Relaxed structures: Fm-3m KCl(100) on I-42d AgAlSe2(101)

4 cells of KCl(100) on 2 of AgAlSe2(101), with [001] along [010]; the film is strained by −0.6% and −4.2% in the plane and +0.7% along its normal. The learned potential PET-MAD placed the film on the substrate, for up to three pairs of terminations. DFT then relaxed up to 6 Å on each side of the interface, with the rest of the substrate held and the rest of the film rigid, and the same atoms of each slab alone.

The interface (16 Ag, 16 Al, 24 Cl, 24 K and 32 Se atoms), relaxed in r2SCAN+rVV10:
112
Lattice="5.9761 0 0 0 12.4091 0 0 0 51.2" pbc="T T F"
Se 3.868 2.917 6.501
Se 0.88 9.122 6.501
Ag 5.735 1.438 7.097
Ag 2.747 7.642 7.097
Ag 5.642 4.197 7.874
Ag 2.654 10.402 7.874
Se 1.631 0.427 8.362
Se 4.619 6.631 8.362
Al 3.069 2.38 8.645
Al 0.081 8.584 8.645
Se 1.736 4.245 9.424
Se 4.724 10.45 9.424
Al 2.989 6.187 10.069
Al 0.001 12.392 10.069
Se 4.474 1.778 10.524
Se 1.486 7.982 10.524
Ag 0 3.775 11.37
Ag 2.988 9.979 11.37
Se 4.264 5.686 12.024
Se 1.276 11.89 12.024
Ag 2.988 1.392 12.679
Ag 0 7.597 12.679
Se 1.494 3.408 13.525
Se 4.482 9.613 13.525
Al 2.988 5.214 13.988
Al 0 11.418 13.988
Se 4.7 0.92 14.643
Se 1.712 7.125 14.643
Al 0 2.831 15.298
Al 2.988 9.036 15.298
Se 4.482 4.637 15.761
Se 1.494 10.842 15.761
Ag 2.988 0.448 16.607
Ag 0 6.653 16.607
Se 1.276 2.359 17.262
Se 4.264 8.564 17.262
Ag 2.988 4.27 17.916
Ag 0 10.475 17.916
Se 4.482 0.082 18.762
Se 1.494 6.286 18.762
Al 0 1.887 19.226
Al 2.988 8.092 19.226
Se 4.7 3.798 19.88
Se 1.712 10.003 19.88
Al 0 5.709 20.535
Al 2.988 11.914 20.535
Se 1.494 1.311 20.999
Se 4.482 7.515 20.999
Ag 3.005 3.322 21.879
Ag 0.029 9.498 21.961
Se 1.254 5.221 22.49
Se 4.297 11.477 22.472
Ag 3.196 6.853 23.21
Ag 0.197 0.841 23.264
Se 1.741 9.023 23.899
Se 4.543 2.841 23.966
Al 0.003 4.706 24.464
Al 3.026 11.039 24.458
Al 5.625 8.671 24.858
Se 4.707 6.569 25.331
Se 1.684 0.352 25.364
Al 2.913 2.384 25.642
Se 4.694 10.424 26.019
Se 1.54 4.21 26.15
Cl 3.765 2.19 27.725
K 3.193 5.727 28.652
K 3.275 11.637 28.818
K 0.583 2.553 28.87
K 0.117 8.757 29.013
Cl 3.094 8.661 29.141
Cl 0.175 5.619 29.201
Cl 0.305 11.928 29.179
Cl 0.315 2.52 32.049
Cl 3.22 5.534 32.089
Cl 3.261 11.853 32.097
K 3.304 2.498 32.235
K 0.234 5.649 32.177
Cl 0.205 8.735 32.193
K 3.195 8.683 32.157
K 0.273 11.806 32.174
K 0.254 2.508 35.287
Cl 3.242 2.508 35.287
Cl 0.254 5.61 35.287
K 3.242 5.61 35.287
K 0.254 8.713 35.287
Cl 3.242 8.713 35.287
Cl 0.254 11.815 35.287
K 3.242 11.815 35.287
Cl 0.254 2.508 38.43
K 3.242 2.508 38.43
K 0.254 5.61 38.43
Cl 3.242 5.61 38.43
Cl 0.254 8.713 38.43
K 3.242 8.713 38.43
K 0.254 11.815 38.43
Cl 3.242 11.815 38.43
K 0.262 2.515 41.569
Cl 3.249 2.512 41.57
Cl 0.261 5.615 41.57
K 3.25 5.617 41.569
K 0.262 8.72 41.569
Cl 3.249 8.717 41.57
Cl 0.261 11.819 41.57
K 3.25 11.822 41.569
Cl 0.257 2.513 44.707
K 3.244 2.513 44.682
K 0.256 5.615 44.682
Cl 3.245 5.615 44.707
Cl 0.257 8.717 44.707
K 3.244 8.717 44.682
K 0.256 11.819 44.682
Cl 3.245 11.819 44.707

The strained slab of Fm-3m KCl(100) alone (24 Cl and 24 K atoms), relaxed in r2SCAN+rVV10:
48
Lattice="5.9761 0 0 0 12.4091 0 0 0 28.8" pbc="T T F"
K 0.25 2.516 6.58
Cl 3.239 2.518 6.557
Cl 0.245 5.618 6.554
K 3.233 5.619 6.585
K 0.247 8.721 6.578
Cl 3.235 8.721 6.562
Cl 0.255 11.822 6.553
K 3.242 11.823 6.588
Cl 0.254 2.511 9.688
K 3.243 2.517 9.689
K 0.248 5.615 9.688
Cl 3.235 5.621 9.694
Cl 0.248 8.717 9.69
K 3.237 8.724 9.692
K 0.258 11.811 9.684
Cl 3.241 11.825 9.693
K 0.247 2.512 12.828
Cl 3.235 2.512 12.828
Cl 0.247 5.614 12.828
K 3.235 5.614 12.828
K 0.247 8.716 12.828
Cl 3.235 8.716 12.828
Cl 0.247 11.818 12.828
K 3.235 11.818 12.828
Cl 0.247 2.512 15.97
K 3.235 2.512 15.97
K 0.247 5.614 15.97
Cl 3.235 5.614 15.97
Cl 0.247 8.716 15.97
K 3.235 8.716 15.97
K 0.247 11.818 15.97
Cl 3.235 11.818 15.97
K 0.256 2.518 19.11
Cl 3.243 2.516 19.11
Cl 0.255 5.618 19.11
K 3.244 5.621 19.11
K 0.256 8.723 19.11
Cl 3.243 8.72 19.11
Cl 0.255 11.823 19.11
K 3.244 11.825 19.11
Cl 0.25 2.516 22.247
K 3.238 2.516 22.222
K 0.25 5.619 22.222
Cl 3.238 5.618 22.247
Cl 0.25 8.721 22.247
K 3.238 8.721 22.222
K 0.25 11.823 22.222
Cl 3.238 11.823 22.247

The interface (16 Ag, 16 Al, 24 Cl, 24 K and 32 Se atoms), relaxed in r2SCAN+rVV10:
112
Lattice="5.9761 0 0 0 12.4091 0 0 0 51.2" pbc="T T F"
Se 1.581 0.528 6.603
Se 4.569 6.733 6.603
Se 1.657 4.367 7.427
Se 4.645 10.572 7.427
Al 2.615 2.254 7.711
Al 5.603 8.458 7.711
Al 3.016 6.144 8.263
Al 0.028 12.348 8.263
Se 4.627 1.885 8.85
Se 1.639 8.09 8.85
Ag 0.173 3.979 9.556
Ag 3.161 10.183 9.556
Se 4.255 5.691 10.282
Se 1.267 11.896 10.282
Ag 3 1.404 10.869
Ag 0.012 7.609 10.869
Se 1.494 3.408 11.773
Se 4.482 9.613 11.773
Al 2.988 5.214 12.237
Al 0 11.418 12.237
Se 4.7 0.92 12.891
Se 1.712 7.125 12.891
Al 0 2.831 13.546
Al 2.988 9.036 13.546
Se 4.482 4.637 14.01
Se 1.494 10.842 14.01
Ag 2.988 0.448 14.855
Ag 0 6.653 14.855
Se 1.276 2.359 15.51
Se 4.264 8.564 15.51
Ag 2.988 4.27 16.165
Ag 0 10.475 16.165
Se 4.482 0.082 17.01
Se 1.494 6.286 17.01
Al 0 1.887 17.474
Al 2.988 8.092 17.474
Se 4.7 3.798 18.129
Se 1.712 10.003 18.129
Al 0 5.709 18.783
Al 2.988 11.914 18.783
Se 1.494 1.311 19.247
Se 4.482 7.515 19.247
Ag 2.988 3.326 20.093
Ag 0 9.531 20.093
Se 1.276 5.237 20.747
Se 4.264 11.442 20.747
Ag 5.916 0.974 21.369
Ag 3.055 7.077 21.445
Se 1.544 9.125 22.201
Se 4.459 2.99 22.258
Al 0.016 4.753 22.729
Al 3.005 10.925 22.71
Se 1.718 0.471 23.251
Se 4.789 6.707 23.391
Al 2.99 2.347 24.046
Al 0.134 8.636 24.067
Se 4.604 10.48 24.43
Se 1.536 4.235 24.521
Ag 5.688 0.535 24.839
Ag 2.733 6.633 24.905
Se 3.78 1.68 26.126
Ag 5.79 3.215 26.078
Se 1.047 8.089 26.15
Ag 3.378 9.153 26.262
Cl 4.617 9.562 28.609
K 5.209 6.489 28.711
K 4.941 0.246 28.835
Cl 5.417 3.443 28.846
K 2.388 3.275 28.89
Cl 1.931 0.151 29.053
Cl 2.236 6.359 29.065
K 1.669 9.499 29.101
Cl 5.009 0.236 32
Cl 2.175 3.311 32.047
K 5.163 3.371 32.007
Cl 5.111 6.483 31.977
K 4.928 9.552 32.019
K 2.022 0.235 32.085
K 2.12 6.402 32.078
Cl 1.948 9.527 32.114
Cl 2.064 0.239 35.178
K 5.052 0.239 35.178
K 2.064 3.342 35.178
Cl 5.052 3.342 35.178
Cl 2.064 6.444 35.178
K 5.052 6.444 35.178
K 2.064 9.546 35.178
Cl 5.052 9.546 35.178
K 2.064 0.239 38.321
Cl 5.052 0.239 38.321
Cl 2.064 3.342 38.321
K 5.052 3.342 38.321
K 2.064 6.444 38.321
Cl 5.052 6.444 38.321
Cl 2.064 9.546 38.321
K 5.052 9.546 38.321
Cl 2.072 0.244 41.461
K 5.06 0.246 41.46
K 2.072 3.349 41.46
Cl 5.06 3.346 41.461
Cl 2.072 6.448 41.461
K 5.06 6.451 41.46
K 2.072 9.553 41.46
Cl 5.06 9.55 41.461
K 2.067 0.244 44.573
Cl 5.055 0.244 44.598
Cl 2.067 3.346 44.598
K 5.055 3.346 44.573
K 2.067 6.449 44.573
Cl 5.055 6.448 44.598
Cl 2.067 9.551 44.598
K 5.055 9.551 44.573
